Relaxed structures: CaMn2C2

In CaMn2C2, the spins of the Mn atoms were started parallel, alternating in sign from one plane of Mn to the next, or absent. Indices refer to the conventional cell of the ordered crystal (Fddd). The atoms, the lattice and the sizes of the moments relaxed in each state.

CaMn2C2 (Fddd), spins ferromagnetic, relaxed in PBEsol (GPAW):
{"group": "Fddd", "origin": 2, "cell": {"a": 6.041, "b": 8.36, "c": 8.956}, "sites": [["C", "16f", 0.125, 0.3144, 0.125], ["Ca", "8b", 0.125, 0.125, 0.625], ["Mn", "16g", 0.125, 0.125, 0.2587]]}

CaMn2C2 (Fddd), spins alternating (010) planes, relaxed in PBEsol (GPAW):
{"group": "Fddd", "origin": 2, "cell": {"a": 6.062, "b": 8.288, "c": 8.96}, "sites": [["C", "16f", 0.125, 0.3132, 0.125], ["Ca", "8b", 0.125, 0.125, 0.625], ["Mn", "16g", 0.125, 0.125, 0.2592]]}

CaMn2C2 (Fddd), no spin, relaxed in PBEsol (GPAW):
{"group": "Fddd", "origin": 2, "cell": {"a": 6.063, "b": 8.288, "c": 8.96}, "sites": [["C", "16f", 0.125, 0.3132, 0.125], ["Ca", "8b", 0.125, 0.125, 0.625], ["Mn", "16g", 0.125, 0.125, 0.2592]]}
